Relaxed surfaces of InSbTe3 (Pnma)

Miller indices refer to the conventional cell with roughly a = 10.2 Å, b = 4.3 Å, c = 14.9 Å. A slab's termination, or an adsorbate's site, needn't be the most stable one. Unless it was free, the lattice is the bulk crystal's, which may come from another functional.

A (213) slab (24 In, 24 Sb and 72 Te atoms), relaxed in r2SCAN+rVV10 with the first 38 atoms held:
120
Lattice="13.615 0 0 -5.4028 17.7768 0 0 0 33.5078" pbc="T T F"
Te 11.498 0.106 14.276
Sb 4.515 0.33 14.255
In 6.314 7.65 14.275
Te 8.925 8.935 14.363
Sb 2.292 8.997 14.579
Te 5.015 10.176 14.707
In 2.244 14.462 14.879
Te 8.923 14.669 14.892
Te 1.793 0.88 15.306
Te -1.793 11.257 15.444
Te -0.71 15.244 15.858
In 5.968 15.45 15.871
Te 8.6 1.96 16.043
Sb 11.323 3.139 16.17
Te 4.69 3.201 16.387
In 7.301 4.486 16.475
Sb 9.1 11.806 16.495
Te 2.117 12.031 16.474
Te 0.622 4.573 16.663
Te 10.255 5.682 16.845
In 3.577 5.77 17.033
Te 3.358 16.002 17.034
Sb -3.625 16.226 17.013
Te 6.187 7.055 17.121
Sb -0.445 7.117 17.337
Te 2.278 8.296 17.465
In -0.493 12.582 17.637
Te 6.185 12.789 17.65
Te 7.267 16.776 18.064
Te 9.085 9.376 18.202
Te -3.448 13.364 18.616
In 3.231 13.57 18.629
Te 5.863 0.08 18.801
Sb 8.585 1.259 18.928
Te 1.953 1.321 19.145
In 4.564 2.606 19.233
Te -0.62 10.15 19.232
Sb 6.363 9.926 19.253
Te 6.542 17.431 7.114
Te 2.661 0.196 8.075
Sb 4.015 17.569 8.257
In 0.121 0.046 9.169
Te 6.285 0.847 9.406
Te 3.704 15.151 9.807
In 3.33 1.203 10.531
Te 10.256 1.271 10.466
Te 0.267 5.895 10.475
Te 10.04 7.393 10.597
Sb 0.957 15.893 10.828
Sb 3.337 7.128 11.039
Te 7.93 15.716 11.045
Te 0.561 2.059 11.205
Te 6.015 8.353 11.169
Te -1.725 11.053 11.241
In -0.796 8.401 11.346
Te 2.05 9.538 11.368
Sb 7.55 1.945 11.603
In 9.398 9.895 11.731
Te 7.707 12.067 11.735
Sb 5.17 10.928 11.939
In 5.269 16.372 11.943
Te -1.928 16.526 12.157
Te 4.502 2.739 12.573
Te 0.977 13.342 12.604
In -4.958 17.627 13.029
Te 2.054 17.233 13.056
Te 11.155 3.928 13.209
Sb 0.237 5.002 13.169
In 9.803 6.429 13.265
Te 7.281 5.095 13.56
Te 4.867 14.003 13.65
Sb -1.74 13.607 13.713
Te 3.301 6.428 13.844
Te -0.7 7.539 14.116
Te 11.491 2.669 19.283
Te 7.504 3.776 19.615
Sb 7.29 14.341 19.749
In 0.901 3.901 19.828
Te 3.522 5.154 19.939
Sb 10.401 5.17 19.915
Te 0.647 14.011 19.873
Te -0.487 6.391 20.181
In 10.39 10.451 20.475
Te 3.446 10.863 20.523
Te 4.511 14.757 20.894
Te 6.414 7.549 20.957
Te 7.415 11.546 21.344
Te -2.354 15.958 21.335
In 0.421 11.526 21.516
Sb 0.485 16.976 21.651
Te 7.18 17.564 21.76
In 1.738 0.673 22.037
Sb 3.446 8.376 21.97
Te 8.77 0.624 22.075
Te 10.3 8.258 22.303
Te 4.821 1.762 22.41
Te -2.231 12.242 22.47
Te 1.053 3.38 22.766
Sb 4.485 12.433 22.783
Sb 7.864 3.141 22.956
Te 10.48 4.403 22.951
In 7.516 9.125 23.041
Te 0.675 8.904 23.086
In 12.157 2.185 23.252
Te 1.722 12.886 23.712
Te 8.503 14.019 24.148
Sb -2.538 15.099 24.057
Te 4.663 9.506 24.166
In 6.957 16.304 24.304
In -2.823 10.18 24.369
Te 0.646 16.432 24.87
In 3.489 17.602 24.889
Te 4.573 15.017 25.033
Te -3.356 17.674 24.97
Sb 4.794 1.09 25.197
Sb 1.482 10.442 25.265
Te 8.283 10.031 25.512
Te 11.662 0.896 25.707
Te 7.783 2.332 25.699
Te -1.033 10.672 26.41
